Relaxed structures: P63/mmc NbSe2(0001) on F-43m InP(110)

12 cells of NbSe2(0001) on 5 of InP(110), with [1-210] along [1-11]; the film is strained by +0.1% and −2.0% in the plane and +0.6% along its normal. The learned potential PET-MAD placed the film on the substrate, for up to three pairs of terminations. DFT then relaxed up to 6 Å on each side of the interface, with the rest of the substrate held and the rest of the film rigid, and the same atoms of each slab alone.

The strained slab of P63/mmc NbSe2(0001) alone (24 Nb and 48 Se atoms), relaxed in r2SCAN+rVV10:
72
Lattice="-8.3241 5.886 0 -4.162 -11.772 0 0 0 23.04" pbc="T T F"
Se -3.587 -9.51 6.708
Se -6.361 -7.547 6.708
Se -3.239 -6.075 6.708
Se -9.136 -5.584 6.708
Se -6.016 -4.113 6.709
Se -2.894 -2.642 6.707
Se -8.789 -2.152 6.707
Se -5.666 -0.68 6.708
Se -2.547 0.793 6.708
Se -8.443 1.283 6.708
Se -5.322 2.752 6.71
Se -8.095 4.716 6.707
Nb -4.738 -11.14 8.389
Nb -7.514 -9.174 8.391
Nb -4.389 -7.702 8.39
Nb -10.285 -7.212 8.39
Nb -7.164 -5.745 8.39
Nb -4.045 -4.271 8.389
Nb -9.942 -3.779 8.388
Nb -6.818 -2.304 8.39
Nb -3.694 -0.837 8.39
Nb -9.59 -0.348 8.389
Nb -6.473 1.123 8.393
Nb -9.248 3.09 8.389
Se -3.587 -9.511 10.048
Se -3.237 -6.076 10.049
Se -9.135 -5.585 10.05
Se -6.014 -4.114 10.049
Se -2.893 -2.643 10.05
Se -8.788 -2.153 10.049
Se -2.546 0.792 10.048
Se -8.095 4.715 10.049
Se -6.36 -7.548 10.051
Se -5.664 -0.681 10.051
Se -8.443 1.282 10.05
Se -5.321 2.754 10.051
Se -5.577 -9.348 12.993
Se -8.352 -7.386 12.993
Se -5.23 -5.914 12.993
Se -11.127 -5.423 12.993
Se -2.109 -4.442 12.993
Se -8.005 -3.952 12.993
Se -4.883 -2.48 12.993
Se -10.78 -1.99 12.993
Se -1.762 -1.009 12.993
Se -7.658 -0.518 12.993
Se -4.537 0.953 12.993
Se -7.311 2.915 12.993
Nb -4.771 -11.152 14.653
Nb -7.545 -9.191 14.653
Nb -4.424 -7.719 14.653
Nb -10.32 -7.228 14.653
Nb -7.199 -5.757 14.653
Nb -4.077 -4.285 14.653
Nb -9.973 -3.795 14.653
Nb -6.852 -2.323 14.653
Nb -3.73 -0.852 14.653
Nb -9.627 -0.361 14.653
Nb -6.505 1.11 14.653
Nb -9.28 3.072 14.653
Se -5.576 -9.348 16.333
Se -8.351 -7.386 16.333
Se -5.229 -5.915 16.333
Se -11.125 -5.424 16.333
Se -2.108 -4.443 16.333
Se -8.004 -3.953 16.333
Se -4.882 -2.481 16.333
Se -10.779 -1.99 16.333
Se -1.761 -1.01 16.333
Se -7.657 -0.519 16.333
Se -4.536 0.953 16.333
Se -7.31 2.915 16.333
